Relaxed structures: amorphous SiO2/HfO2 with an oxide layer of 50% B and 50% Na

Each slab has the added oxide between SiO2 below and HfO2 above. Learned potentials melted, quenched and relaxed it. DFT then relaxed only its middle, for up to 12 steps.

A slab (B4Hf24Na4O104Si24), relaxed in r2SCAN:
160
Lattice="10.5 0 0 0 10.5 0 0 0 28" pbc="T T F"
O 4.412 6.795 5.084
O 7.144 5.593 5.185
O 6.762 8.245 5.223
O 9.366 8.758 5.232
O 7.743 0.365 5.417
O 1.712 7.989 5.414
O 1.966 5.513 5.62
Si 6.051 6.814 5.599
O 9.973 4.476 5.666
Si 2.872 6.86 5.804
Si 7.913 9.271 5.812
O 7.751 3.126 5.962
Si 8.308 4.665 5.988
O 5.55 1.588 6.093
Si 0.274 8.526 6.052
Si 7.18 1.645 6.293
Si 0.908 4.649 6.525
O 0.64 10.018 6.543
O 3.124 0.401 6.644
O 1.903 3.441 7.048
Si 4.538 0.977 7.211
O 5.881 6.712 7.21
O 10.245 7.582 7.251
O 8.402 5.485 7.386
O 3.268 7.054 7.382
Si 1.796 0.036 7.514
O 7.734 9.245 7.461
O 4.245 4.676 7.586
O 7.498 1.3 7.871
O 0.429 5.288 7.958
Si 4.544 6.226 7.969
Si 9.655 6.299 8.036
Si 3.195 3.532 8.06
O 5.365 10.351 8.062
O 4.045 2.17 8.169
O 1.057 1.199 8.408
Si 6.973 10.341 8.42
O 2.264 9.379 8.559
O 2.374 3.358 9.512
O 4.745 6.578 9.517
O 9.387 6.52 9.622
Si 1.482 2 9.772
O 7.564 10 9.886
Si 2.178 9.7 10.139
O 2.272 0.794 10.557
O 0.107 2.375 10.574
O 7.101 6.593 10.729
O 3.45 8.936 10.69
O 0.797 9.1 10.701
Si 5.505 6.521 10.945
Si 8.668 6.652 11.076
O 5.57 10.483 11.206
Si 7.193 0.135 11.346
O 8.106 1.533 11.355
O 5.045 5.074 11.516
Si 9.65 1.937 11.8
O 9.245 8.001 11.79
Si 4.57 9.291 11.772
O 5.241 7.798 11.936
Si 0.327 8.336 12.043
O 8.866 5.509 12.235
O 1.094 6.927 12.222
O 10.351 0.795 12.672
O 3.893 2.799 12.673
Si 4.256 4.368 12.764
O 7.469 10.037 12.829
O 9.432 3.13 12.871
Na 7.01 3.009 13.026
O 2.935 5.236 13.042
O 3.876 9.929 13.047
O 0.727 9.267 13.318
B 0.838 0.129 13.39
Si 9.424 4.652 13.504
Si 1.654 6.098 13.511
O 5.962 1.163 13.791
B 6.562 10.428 13.848
Hf 3.872 1.194 13.942
O 5.441 4.434 13.901
O 0.456 5.017 13.89
O 1.74 0.828 14.142
O 1.987 7.091 14.698
O 8.508 4.479 14.814
O 6.272 9.487 14.752
Na 0.169 2.37 14.936
Na 6.672 7.243 15.042
O 4.251 0.073 15.685
O 3.636 2.574 15.753
Hf 5.21 4.048 15.814
O 4.581 8.198 15.762
B 5.267 9.466 15.83
O 3.678 5.313 15.958
Hf 3.004 7.285 16.412
O 8.237 8.165 16.496
O 9.259 2.341 16.723
O 6.556 2.741 16.669
O 6.475 5.427 16.656
Hf 2.849 0.761 16.989
O 1.421 2.325 17
Hf 8.239 4.042 16.973
O 1.432 5.692 16.977
O 9.15 5.949 17.079
O 2.132 9.267 17.052
O 5.99 9.625 17.099
Hf 2.6 4.06 17.232
B 8.956 7.294 17.2
O 4.498 3.97 18.035
O 4.107 6.877 18.141
Hf 7.605 9.369 18.116
O 9.546 10.497 18.172
O 4.169 1.105 18.319
Hf 10.373 2.013 18.338
O 9.641 7.777 18.331
Hf 5.796 2.247 18.508
Hf 0.251 5.76 18.55
Hf 5.706 5.889 18.506
Hf 0.661 9.245 18.517
O 9.66 3.964 18.552
Na 4.42 9.102 18.807
O 1.53 0.58 18.888
O 6.959 4.05 18.941
O 7.026 0.686 19.001
O 1.711 4.191 19.012
O 1.543 7.484 19.03
O 6.903 7.569 18.954
O 0.439 2.314 20.612
O 5.685 2.315 20.636
O 0.438 5.813 20.612
O 5.684 5.815 20.635
O 0.438 9.313 20.612
O 5.684 9.314 20.636
O 2.967 2.307 20.821
O 8.212 2.317 20.82
O 2.966 5.809 20.819
O 8.211 5.814 20.82
O 2.967 9.31 20.822
O 8.21 9.315 20.822
Hf 1.853 0.559 21.1
Hf 7.097 0.566 21.117
Hf 1.853 4.059 21.097
Hf 7.097 4.064 21.118
Hf 1.852 7.56 21.097
Hf 7.097 7.563 21.117
Hf 4.432 2.308 22.219
Hf 9.689 2.314 22.2
Hf 4.431 5.809 22.217
Hf 9.689 5.813 22.199
Hf 4.433 9.308 22.219
Hf 9.688 9.313 22.2
O 0.48 0.563 22.568
O 3.284 0.558 22.64
O 5.728 0.562 22.592
O 8.541 0.567 22.635
O 0.483 4.06 22.568
O 3.285 4.059 22.635
O 5.728 4.062 22.593
O 8.543 4.066 22.636
O 0.482 7.564 22.567
O 3.284 7.558 22.635
O 5.728 7.56 22.592
O 8.543 7.563 22.634

A slab (B4Hf24Na4O104Si24), relaxed in r2SCAN:
160
Lattice="10.5 0 0 0 10.5 0 0 0 28" pbc="T T F"
O 4.008 6.889 5.092
O 0.987 2.714 5.23
O 1.86 5.415 5.219
O 1.375 8.033 5.276
O 0.278 0.039 5.423
O 5.607 4.732 5.463
O 6.736 7.254 5.477
O 9.162 8.438 5.63
Si 2.464 6.873 5.689
O 5.872 1.86 5.813
Si 5.41 6.345 5.787
Si 0.933 4.253 5.852
Si 0.179 8.973 5.929
O 9.908 4.815 5.957
Si 1.073 1.298 6.082
O 6.916 9.828 6.076
O 2.594 0.757 6.303
Si 6.163 3.413 6.28
O 7.766 3.491 6.298
Si 7.649 8.38 6.268
Si 6.219 0.589 6.81
Si 8.824 4.387 7.098
O 2.664 7.051 7.309
O 1.383 4.031 7.381
O 5.21 6.527 7.385
O 4.829 0.07 7.506
O 0.377 8.959 7.528
O 0.527 1.597 7.612
Si 3.307 0.58 7.758
O 5.564 3.476 7.781
O 8.032 5.595 7.778
O 7.292 1.156 7.923
O 7.77 8.082 7.878
Si 3.836 6.4 8.236
O 9.531 3.603 8.338
O 3.392 2.081 8.381
Si 0.557 3.048 8.36
O 3.46 4.846 8.359
Si 4.21 3.451 8.644
O 2.446 10.055 8.72
Si 7.938 6.797 8.847
Si 1.066 9.235 8.951
Si 7.154 1.074 9.509
O 4.121 7.112 9.644
O 9.323 6.918 9.664
O 1.257 7.848 9.741
O 0.983 2.957 9.925
O 6.717 6.581 9.877
O 5.621 0.802 9.977
O 0.265 10.212 9.975
O 8.15 10.393 10.018
O 7.578 2.459 10.202
O 4.619 3.478 10.212
O 0.878 5.402 10.549
Si 0.208 6.858 10.486
Si 5.457 7.359 10.552
O 5.885 8.903 10.558
Na 2.191 1.208 10.925
Si 9.473 10.439 10.932
Si 0.44 3.973 11.161
Si 5.452 10.28 11.232
O 9.302 4.021 11.283
O 9.628 1.437 11.515
Si 8.521 2.642 11.499
O 3.893 10.193 11.718
Si 4.727 3.691 11.833
O 10.487 7.274 12.026
O 5.103 7.064 12.079
O 9.465 9.404 12.151
O 5.892 4.701 12.299
O 6.528 0.321 12.36
O 5.22 2.227 12.435
O 3.316 4.057 12.412
B 6.445 1.682 12.586
O 0.861 3.436 12.586
B 10.21 8.41 12.713
O 7.593 2.431 12.822
B 3.521 9.773 13.01
O 2.247 9.264 13.093
Si 5.769 6.07 13.207
O 7.192 6.51 13.785
O 0.232 8.517 13.977
O 4.326 9.998 14.047
Hf 2.149 3.84 14.118
B 1.587 8.704 14.188
O 4.811 6.069 14.511
O 3.534 2.566 14.758
O 2.138 5.634 14.87
Na 9.037 3.58 15.064
Hf 4.247 0.95 15.414
O 2.138 8.389 15.374
O 0.874 3.093 15.52
Na 0.034 6.772 15.622
O 7.036 4.353 15.731
Hf 6.88 6.39 15.853
Hf 3.502 6.535 16.099
O 8.459 7.52 16.091
O 5.728 1.571 16.49
O 5.36 7.621 16.518
O 2.966 0.411 16.77
O 9.752 4.906 16.887
O 4.631 4.95 16.969
Hf 6.071 3.417 17.155
Hf 0.886 3.881 17.351
Hf 1.777 9.27 17.43
O 10.402 8.835 17.514
O 2.163 5.486 17.555
O 3.202 7.968 17.686
O 7.386 6.113 17.946
Hf 8.718 7.839 18.053
O 2.469 2.974 18.343
O 7.561 3.142 18.324
O 7.129 8.978 18.378
Hf 5.245 8.27 18.451
Hf 3.642 4.742 18.745
Hf 8.764 4.745 18.669
Hf 3.306 1.166 18.775
Na 7.301 0.856 18.929
O 4.872 3.092 19.031
O 10.301 3.373 19.002
O 1.834 10.429 19.011
O 4.767 10.198 19.067
O 4.811 6.448 19.211
O 9.815 6.51 19.16
O 3.569 1.32 20.799
O 8.82 1.323 20.788
O 3.569 4.819 20.799
O 8.823 4.825 20.785
O 3.565 8.327 20.8
O 8.819 8.334 20.785
O 0.851 1.324 20.991
O 6.097 1.321 20.993
O 0.852 4.822 20.987
O 6.097 4.824 20.986
O 0.848 8.326 20.992
O 6.095 8.324 20.987
Hf 4.984 3.072 21.28
Hf 10.236 3.072 21.27
Hf 4.983 6.573 21.28
Hf 10.238 6.573 21.269
Hf 4.981 10.073 21.283
Hf 10.235 10.076 21.273
Hf 2.321 1.321 22.385
Hf 7.575 1.322 22.376
Hf 2.32 4.819 22.383
Hf 7.573 4.824 22.37
Hf 2.319 8.323 22.386
Hf 7.572 8.324 22.372
O 8.868 3.075 22.741
O 8.87 6.576 22.738
O 8.868 10.076 22.748
O 1.173 3.073 22.807
O 3.617 3.069 22.756
O 6.428 3.077 22.801
O 1.175 6.57 22.801
O 3.618 6.572 22.756
O 6.429 6.575 22.799
O 1.173 10.074 22.806
O 3.617 10.072 22.761
O 6.427 10.071 22.805

A slab (B4Hf24Na4O104Si24), relaxed in r2SCAN:
160
Lattice="10.5 0 0 0 10.5 0 0 0 28" pbc="T T F"
O 7.545 0.778 5.004
O 10.329 0.141 5.12
O 1.851 8.677 5.232
O 4.796 1.503 5.348
O 2.276 0.732 5.498
O 6.737 3.185 5.516
O 2.401 5.958 5.45
Si 8.825 0.057 5.733
O 4.416 7.71 5.733
O 8.548 8.969 5.728
Si 6.364 1.635 5.761
Si 1.202 10.078 5.826
O 6.147 5.694 5.928
Si 2.773 7.508 5.886
O 2.776 3.269 6.008
Si 3.366 1.736 6.115
Si 2.027 4.667 6.418
O 0.393 4.509 6.464
Si 6.69 4.343 6.629
O 9.346 6.672 6.669
Si 5.548 6.995 6.69
Si 8.456 7.984 6.994
O 8.212 4.478 7.172
O 6.854 7.806 7.202
O 8.913 0.657 7.265
O 6.475 1.238 7.344
Si 9.656 5.201 7.28
O 0.888 9.844 7.416
O 2.497 7.604 7.485
O 3.584 1.217 7.631
O 5.593 3.934 7.771
O 2.55 5.073 7.906
O 4.798 6.534 8.05
Si 7.773 1.135 8.327
O 9.142 8.653 8.298
Si 3.217 6.475 8.396
Si 0.05 9.358 8.718
O 10.115 5.268 8.827
O 8.251 2.527 8.997
Si 3.927 1.135 9.203
Si 5.339 3.65 9.349
O 7.51 0.119 9.533
O 5.254 2.032 9.54
O 0.9 8.273 9.577
O 2.675 1.857 9.9
O 2.825 6.661 9.942
O 10.414 10.471 9.94
O 3.954 4.179 9.998
O 4.148 10.224 9.972
O 1.234 3.923 10.152
O 6.605 4.225 10.174
Si 10.444 4.846 10.323
Si 7.891 3.266 10.405
Si 2.662 3.333 10.535
Si 1.484 7.254 10.663
O 9.127 4.128 10.937
Si 7.453 0.484 11.108
O 0.312 6.214 11.054
O 7.458 2.087 11.426
Si 4.603 9.937 11.529
Si 10.364 0.182 11.587
O 6.173 10.269 11.694
O 0.371 1.714 11.822
O 4.409 8.376 11.911
O 8.756 10.489 11.918
O 2.662 3.176 12.146
O 1.938 7.715 12.13
O 3.791 0.279 12.657
Si 1.228 2.701 12.783
O 0.504 9.821 12.779
O 0.437 4.154 12.879
Si 3.302 7.812 12.988
B 9.715 4.278 13.568
O 3.797 6.579 13.801
O 9.21 5.484 13.857
B 3.91 10.157 13.96
Na 8.308 1.014 14.054
O 9.239 3.099 14.126
Na 6.014 7.239 14.079
O 2.903 9.086 14.089
O 5.288 9.573 14.182
O 1.486 2.21 14.277
Na 2.257 5.085 14.27
Hf 0.896 9.473 14.748
B 5.427 0.139 15.024
O 4.053 0.588 15.139
O 0.082 7.795 15.26
O 10.247 0.454 15.409
O 6.585 0.689 15.42
Hf 0.043 2.706 15.615
Hf 9.498 6.144 15.743
O 7.422 6.526 15.702
O 0.449 4.645 15.904
O 1.704 9.925 16.795
O 9.135 2.04 17.044
O 1.498 1.995 17.085
O 8.501 4.528 17.11
O 5.057 1.892 17.241
O 5.127 9.817 17.211
O 8.512 9.947 17.302
Hf 3.367 0.632 17.418
Hf 6.788 0.603 17.446
Hf 7.073 5.856 17.491
Hf 10.401 0.386 17.56
O 5.044 5.019 17.553
O 9.079 6.987 17.721
B 4.048 5.643 18.316
O 3.846 6.978 18.334
Na 1.68 8.171 18.634
Hf 5.172 3.181 18.744
Hf 8.734 3.286 18.695
O 6.681 7.41 18.68
O 6.994 2.087 18.794
Hf 8.512 8.55 18.75
Hf 5.028 8.606 18.796
O 3.311 2.109 18.941
Hf 1.459 3.069 18.862
O 10.441 1.815 19.133
O 3.363 4.717 19.113
O 10.297 9.551 19.117
O 3.427 9.884 19.122
O 10.455 4.426 19.19
O 6.936 4.528 19.231
O 6.776 9.86 19.218
O 1.618 3.363 20.881
O 5.12 3.363 20.878
O 8.622 3.365 20.876
O 1.611 8.614 20.873
O 5.12 8.613 20.873
O 8.631 8.615 20.873
O 1.619 0.641 21.067
O 5.12 0.638 21.069
O 8.622 0.641 21.064
O 1.617 5.889 21.069
O 5.118 5.888 21.07
O 8.619 5.891 21.065
Hf 3.366 4.774 21.363
Hf 6.869 4.774 21.36
Hf 10.367 4.772 21.361
Hf 3.367 10.027 21.356
Hf 6.872 10.026 21.355
Hf 10.37 10.022 21.358
Hf 1.619 2.107 22.463
Hf 5.12 2.11 22.46
Hf 8.622 2.108 22.458
Hf 1.616 7.361 22.457
Hf 5.119 7.36 22.457
Hf 8.621 7.36 22.456
O 3.369 3.403 22.836
O 6.871 3.402 22.831
O 10.365 3.4 22.834
O 3.365 8.653 22.825
O 6.872 8.653 22.825
O 10.37 8.652 22.836
O 3.369 0.961 22.884
O 6.871 0.961 22.883
O 10.369 0.957 22.886
O 3.367 6.214 22.885
O 6.869 6.213 22.883
O 10.366 6.209 22.885

A slab (B4Hf24Na4O104Si24), relaxed in r2SCAN:
160
Lattice="10.5 0 0 0 10.5 0 0 0 28" pbc="T T F"
O 3.939 5.173 5.036
O 6.318 6.711 5.013
O 8.316 8.392 5.192
O 9.181 1.003 5.333
O 1.421 1.264 5.267
O 1.202 4.577 5.332
O 3.978 0.631 5.468
O 8.992 4.563 5.53
O 10.44 6.802 5.54
O 5.67 9.144 5.5
O 0.269 9.429 5.468
O 6.534 1.057 5.692
Si 5.37 5.598 5.705
Si 6.825 8.054 5.775
Si 0.126 0.5 5.851
O 6.305 4.277 5.861
Si 2.709 4.539 5.924
Si 9.786 8.22 5.898
Si 10.389 5.257 6.012
Si 5.329 0.082 6.142
Si 2.78 1.459 6.136
O 3.137 3.019 6.221
Si 7.97 1.132 6.415
Si 7.769 4.099 6.52
O 8.038 2.604 7.05
O 4.993 6.322 7.106
O 2.613 5.385 7.308
O 7.034 8.044 7.403
O 0.086 0.824 7.463
O 9.595 8.329 7.514
O 8.042 10.459 7.527
O 2.591 0.856 7.637
O 10.423 5.112 7.647
O 5.168 0.045 7.765
O 7.86 4.992 7.869
Si 3.793 6.082 8.149
Si 8.206 8.943 8.092
Si 1.27 0.757 8.564
Si 9.235 4.966 8.739
O 3.303 7.441 8.871
O 4.408 5.074 9.249
Si 5.108 0.274 9.361
O 1.144 9.856 9.358
O 1.322 1.927 9.676
O 9.4 3.632 9.651
O 8.153 8.877 9.68
O 9.097 6.18 9.806
O 6.612 0.607 9.877
O 4.292 1.614 9.866
O 4.534 9.419 10.097
Si 3.669 8.047 10.342
Si 5.072 5.377 10.691
O 6.666 5.601 10.71
Si 1.104 9.482 10.942
Si 8.168 6.004 11.139
O 4.433 6.834 11.149
O 2.324 8.438 11.173
Si 8.549 8.871 11.248
Si 1.437 1.894 11.305
Si 4.421 2.382 11.324
Si 9.263 3.324 11.25
Si 7.047 0.993 11.394
O 10.161 8.929 11.387
O 8.133 2.187 11.451
O 4.829 3.959 11.456
O 1.308 0.349 11.791
O 0.194 2.797 11.816
O 2.884 2.366 11.888
O 8.123 7.436 11.895
O 7.79 10.137 11.947
O 8.794 4.73 11.967
O 5.637 1.538 12.082
O 2.565 5.486 13.765
B 1.191 5.38 13.963
O 0.363 6.467 14.014
O 0.598 4.205 14.363
O 6.596 9.489 14.586
Na 4.46 8.937 14.696
B 3.283 5.462 14.96
B 7.697 9.873 15
Na 1.916 2.44 15.058
Na 0.172 8.469 15.114
O 3.18 0.209 15.396
Hf 9.627 5.315 15.356
O 3.771 6.677 15.409
O 8.833 10.299 15.422
Na 5.859 3.937 15.644
O 3.428 4.282 15.647
O 8.221 3.944 15.693
O 9.017 7.138 15.939
O 10.411 4.866 17.111
Hf 3.57 0.449 17.175
O 10.134 2.006 17.24
O 4.853 2.176 17.251
O 4.704 8.991 17.274
O 2.354 2.13 17.355
O 5.066 5.396 17.433
Hf 3.73 7.13 17.385
O 2.039 8.243 17.395
Hf 9.042 0.289 17.549
O 10.366 9.129 17.486
O 7.561 1.662 17.718
Hf 8.672 3.544 17.662
Hf 3.451 3.835 17.756
O 7.998 5.548 17.815
B 1.215 9.231 17.798
Hf 8.768 7.474 17.891
O 7.649 9.324 17.896
O 2.464 5.688 17.968
O 1.778 10.418 18.282
Hf 0.881 1.902 18.864
Hf 5.986 2.089 18.927
Hf 0.754 5.266 18.94
Hf 5.921 8.9 18.926
Hf 6.317 5.492 18.983
O 7.236 3.668 19.148
O 1.991 3.622 19.237
O 7.19 7.324 19.24
O 5.016 0.257 19.289
O 10.1 6.944 19.273
O 4.668 7.249 19.302
O 9.825 0.513 19.368
O 9.973 3.634 19.351
O 4.718 3.695 19.395
O 0.673 1.946 21.039
O 5.924 1.947 21.041
O 0.674 5.455 21.037
O 5.924 5.452 21.041
O 0.675 8.953 21.038
O 5.924 8.953 21.041
O 3.396 1.956 21.234
O 8.646 1.957 21.234
O 3.397 5.455 21.235
O 8.645 5.456 21.233
O 3.396 8.955 21.234
O 8.648 8.954 21.234
Hf 4.512 0.205 21.524
Hf 9.762 0.206 21.522
Hf 4.511 3.706 21.527
Hf 9.759 3.707 21.523
Hf 4.511 7.207 21.524
Hf 9.762 7.205 21.522
Hf 1.926 1.952 22.623
Hf 7.176 1.953 22.625
Hf 1.925 5.454 22.623
Hf 7.176 5.455 22.625
Hf 1.926 8.954 22.623
Hf 7.178 8.954 22.624
O 0.632 0.205 22.995
O 3.073 0.205 23.047
O 5.883 0.206 22.997
O 8.324 0.204 23.047
O 0.633 3.707 22.993
O 5.883 3.704 22.998
O 0.632 7.207 22.995
O 3.073 7.204 23.048
O 5.883 7.208 22.997
O 8.325 7.203 23.049
O 3.073 3.704 23.051
O 8.324 3.706 23.05

A slab (B4Hf24Na4O104Si24), relaxed in r2SCAN:
160
Lattice="10.5 0 0 0 10.5 0 0 0 29" pbc="T T F"
O 1.486 5.811 5.418
O 1.448 0.438 5.712
O 2.027 2.975 5.674
O 0.643 8.482 5.775
O 9.312 0.175 6.093
O 3.98 1.221 6.09
Si 1.259 4.335 6.132
O 10.128 4.132 6.171
O 6.756 0.891 6.255
Si 1.515 7.2 6.328
O 5.111 9.277 6.336
Si 0.287 9.986 6.334
Si 2.407 1.551 6.408
O 3.102 7.544 6.541
Si 5.26 0.381 6.66
Si 8.188 0.898 7.067
Si 4.492 8.036 7.219
O 7.865 5.227 7.348
O 8.543 2.497 7.394
Si 9.067 4.085 7.427
O 5.612 6.841 7.415
O 1.867 4.511 7.635
O 0.76 6.857 7.734
O 2.063 1.444 8.038
O 0.387 9.993 7.957
Si 6.961 6.324 8.213
O 5.217 0.581 8.261
O 8.077 10.421 8.412
Si 0.943 5.465 8.555
O 7.754 7.709 8.646
O 10.018 4.666 8.678
O 4.125 8.691 8.676
Si 0.948 0.635 8.959
Si 7.756 9.158 9.371
Si 4.861 9.972 9.369
O 10.274 1.69 9.461
O 6.684 5.477 9.595
O 1.529 5.61 10.047
O 6.273 9.402 9.979
O 1.58 10.431 10.24
O 8.245 3.387 10.291
O 9.012 9.01 10.356
O 4.099 0.259 10.522
Si 9.196 2.119 10.651
Si 7.329 4.649 10.851
Na 1.703 3.289 11.231
Si 2.738 0.081 11.365
O 8.328 0.927 11.355
Si 1.393 6.311 11.517
O 0.355 7.533 11.501
O 8.366 5.614 11.677
Si 9.736 8.682 11.739
O 6.158 4.149 11.831
O 10.152 2.257 12.005
O 2.836 6.763 11.991
O 2.432 1.387 12.241
O 2.918 9.291 12.248
O 10.331 10.029 12.386
O 3.765 3.242 12.523
O 0.957 5.065 12.488
Si 9.402 0.871 12.676
O 8.617 8.067 12.757
O 5.04 7.702 12.941
Si 3.429 7.94 12.948
Si 5.176 3.861 13.132
Si 8.427 6.481 13.055
B 3.208 2.132 13.158
O 4.774 5.263 13.857
O 7.11 6.268 13.89
Si 0.341 4.974 14.001
O 9.668 6.054 13.995
O 8.85 0.851 14.13
O 5.789 2.81 14.147
Si 5.558 6.658 14.128
O 3.291 1.827 14.436
O 10.333 3.486 14.515
O 2.898 7.98 14.456
Na 8.039 2.815 14.92
Na 7.616 9.493 14.862
O 1.431 4.895 15.226
B 0.841 3.628 15.527
O 5.444 7.403 15.513
O 5.108 10.264 15.662
Hf 4.871 1.704 15.809
Hf 3.907 8.712 16.033
Na 0.095 0.47 16.266
O 6.635 2.177 16.489
O 1.12 2.774 16.482
O 9.199 9.084 16.828
O 8.569 6.842 16.911
O 0.42 7.299 16.932
B 9.618 7.721 16.88
O 2.35 9.62 16.949
O 3.805 1.866 17.567
O 3.859 7.541 17.664
O 8.818 1.145 17.908
O 8.626 4.248 17.939
O 6.149 4.565 17.94
O 3.341 4.739 17.918
Hf 1.988 6.685 18.137
Hf 2.163 3.187 18.233
B 1.698 9.575 18.177
Hf 7.8 9.789 18.246
Hf 7.274 2.72 18.282
Hf 7.386 6.127 18.337
O 6.538 8.218 18.459
O 1.037 0.22 18.57
O 6.292 0.569 18.601
O 0.965 5.038 18.638
O 1.656 8.459 18.958
Hf 4.733 4.605 19.447
Hf 10.007 1.057 19.549
Hf 4.601 1.176 19.461
O 0.609 2.733 19.458
Hf 9.811 4.409 19.529
Hf 4.72 7.903 19.516
O 5.822 2.833 19.709
O 5.867 6.231 19.814
O 3.948 9.797 19.846
O 3.296 2.826 19.937
O 8.641 6.076 19.883
O 3.296 6.377 19.936
O 8.717 9.888 19.929
O 8.61 2.697 20.012
O 4.585 1.023 21.637
O 9.831 1.033 21.625
O 4.589 4.526 21.635
O 9.833 4.53 21.629
O 4.589 8.018 21.64
O 9.836 8.027 21.63
O 2.058 1.018 21.821
O 7.304 1.033 21.829
O 2.058 4.518 21.823
O 7.306 4.535 21.834
O 2.062 8.017 21.828
O 7.307 8.03 21.832
Hf 3.174 2.77 22.114
Hf 8.42 2.783 22.114
Hf 3.176 6.266 22.118
Hf 8.422 6.282 22.118
Hf 3.175 9.769 22.119
Hf 8.419 9.782 22.112
Hf 0.584 1.021 23.209
Hf 5.836 1.028 23.223
Hf 0.586 4.519 23.212
Hf 5.835 4.528 23.225
Hf 0.587 8.019 23.213
Hf 5.837 8.026 23.227
O 1.734 2.767 23.636
O 4.542 2.778 23.592
O 6.984 2.78 23.645
O 9.792 2.778 23.585
O 1.731 6.266 23.637
O 4.539 6.27 23.6
O 9.79 6.277 23.591
O 1.729 9.768 23.637
O 4.538 9.775 23.598
O 6.981 9.78 23.642
O 9.789 9.782 23.583
O 6.984 6.282 23.651

A slab (B4Hf24Na4O104Si24), relaxed in r2SCAN:
160
Lattice="10.5 0 0 0 10.5 0 0 0 29" pbc="T T F"
O 1.109 0.936 5.547
O 3.78 10.468 5.468
O 6.567 9.819 5.727
O 9.047 0.356 5.758
O 8.426 7.992 5.885
Si 2.573 0.771 6.228
Si 8.095 9.594 6.259
Si 10.237 1.318 6.382
O 10.096 2.97 6.392
O 6.473 6.124 6.384
Si 5.128 10.182 6.392
O 3.135 2.263 6.566
O 8.878 5.301 6.631
Si 7.968 6.648 6.741
O 5.051 3.951 6.911
O 5.435 1.147 7.074
O 4.681 8.892 7.277
Si 4.541 2.48 7.362
Si 9.962 4.317 7.354
Si 5.628 5.337 7.535
O 0.673 5.413 7.634
O 2.347 10.496 7.663
O 10.433 0.871 7.937
O 8.275 9.634 7.872
O 7.39 2.269 8.133
O 4.578 6.407 8.142
O 2.32 7.533 8.052
O 7.896 7.128 8.31
Si 3.906 7.888 8.291
Si 0.96 6.769 8.528
O 10.276 7.886 8.515
O 6.603 4.826 8.733
Si 1.273 0.52 8.768
O 9.624 3.639 8.801
Si 8.754 8.41 8.824
O 4.354 2.448 8.969
Si 7.817 3.464 8.964
O 1.714 2.055 9.129
O 4.192 8.443 9.755
Si 3.014 2.528 9.924
O 1.146 6.266 10.05
O 1.461 10.173 10.143
Na 8.869 5.891 10.153
O 8.494 8.578 10.405
O 2.585 4.016 10.51
O 7.971 3.522 10.635
Na 5.523 5.492 10.735
Si 1.397 5.009 11.023
O 3.154 1.49 11.178
O 10.357 4.514 11.3
Si 4.531 8.37 11.354
Si 2.384 0.067 11.466
O 10.212 2.026 11.615
Si 9.269 3.349 11.591
O 7.361 6.487 11.59
O 6.092 8.901 11.56
Si 7.49 8.065 11.653
O 3.47 9.496 11.941
O 4.362 6.942 11.972
O 1.833 5.581 12.455
O 1.316 0.26 12.698
Si 0.337 1.484 13.025
O 8.628 3.508 13.102
O 8.252 8.427 13.079
Na 7.497 5.513 13.625
O 10.06 6.538 13.687
O 1.264 2.615 13.81
Si 1.141 6.182 13.768
O 9.485 1.184 13.889
Na 4.22 6.371 14.069
O 1.939 7.547 14.095
Si 8.508 2.417 14.336
Si 9.188 7.848 14.255
O 6.976 2.153 14.723
O 5.67 4.784 14.669
O 10.247 8.953 14.691
O 1.499 5.049 14.889
Si 1.784 3.469 15.087
B 2.313 8.111 15.285
O 8.339 7.26 15.519
O 9.241 3.1 15.613
Hf 5.505 3.233 15.616
B 0.502 9.68 15.562
O 3.313 3.211 15.661
O 1.872 9.361 15.689
B 6.28 10.31 15.866
O 5.024 10.451 15.854
O 7.534 10.158 15.971
O 3.13 7.385 16.068
O 10.489 0.189 16.267
O 0.965 3.034 16.434
B 10.122 2.701 16.559
O 6.014 3.781 17.445
Hf 8.589 7.062 17.512
O 10.071 8.491 17.527
O 4.659 1.746 17.607
O 9.657 5.423 17.558
Hf 8.916 10.423 17.59
O 9.748 2.02 17.677
O 4.851 8.595 17.696
Hf 3.779 10.408 17.789
O 3.886 5.202 17.856
Hf 3.246 3.235 17.957
Hf 3.349 7.12 18.036
O 2.288 1.309 18.373
O 7.793 8.875 18.428
O 7.469 0.928 18.503
O 6.868 6.593 18.535
O 2.412 9.048 18.553
O 1.604 6.673 18.919
O 1.62 3.72 18.99
Hf 5.758 5.014 19.11
Hf 0.544 1.917 19.249
Hf 6.077 2.02 19.193
Hf 0.177 5.177 19.202
Hf 0.602 8.512 19.214
Hf 6.037 8.503 19.246
O 4.841 10.407 19.549
O 10.146 10.462 19.46
O 4.351 3.385 19.683
O 4.613 6.963 19.726
O 9.678 6.995 19.718
O 9.791 3.447 19.809
O 6.995 3.635 19.764
O 0.464 1.71 21.346
O 0.467 5.206 21.345
O 0.466 8.707 21.346
O 5.717 1.71 21.352
O 5.717 5.212 21.353
O 5.72 8.707 21.351
O 3.192 1.713 21.548
O 8.438 1.711 21.54
O 3.19 5.214 21.547
O 8.44 5.214 21.539
O 3.189 8.715 21.548
O 8.441 8.711 21.54
Hf 4.306 3.465 21.837
Hf 9.554 3.462 21.826
Hf 4.304 6.965 21.839
Hf 9.556 6.962 21.827
Hf 4.306 10.463 21.84
Hf 9.555 10.463 21.828
Hf 1.718 1.712 22.933
Hf 6.971 1.71 22.934
Hf 1.718 5.21 22.933
Hf 6.973 5.212 22.934
Hf 1.716 8.711 22.934
Hf 6.974 8.709 22.934
O 0.425 3.462 23.301
O 5.678 3.464 23.309
O 0.424 6.962 23.301
O 5.678 6.967 23.308
O 0.425 10.462 23.301
O 5.679 10.461 23.309
O 2.866 3.462 23.361
O 8.119 3.462 23.353
O 2.864 6.962 23.362
O 8.121 6.96 23.357
O 2.865 10.463 23.363
O 8.121 10.461 23.356
